Relaxed structures from a DFT study of gaseous WMe; name: methyltungsten

They can include metastable forms and fragments. An ion may have rearranged or come apart. Learned potentials proposed many of the starting structures.

The neutral form of WMe (1 C, 3 H and 1 W atoms, sextet), relaxed in ωB97X-D3(BJ):
5
pbc="F F F"
W -0.643 0.467 -1.768
C 0.061 -0.045 0.169
H 0.124 -1.134 0.296
H 1.062 0.369 0.352
H -0.605 0.342 0.951

The cation of WMe (1 C, 3 H and 1 W atoms, charge +1, quintet), relaxed in ωB97X-D3(BJ):
5
pbc="F F F"
W -1.588 -0.16 0.828
C 0.143 -0.065 -0.171
H 0.459 0.72 0.582
H 0.839 -0.902 -0.083
H 0.147 0.407 -1.156

The anion of WMe (1 C, 3 H and 1 W atoms, charge -1, quintet), relaxed in ωB97X-D3(BJ):
5
pbc="F F F"
W 1.154 1.202 -1.04
C -0.111 -0.115 0.1
H -0.965 0.427 0.541
H 0.443 -0.59 0.929
H -0.521 -0.924 -0.529
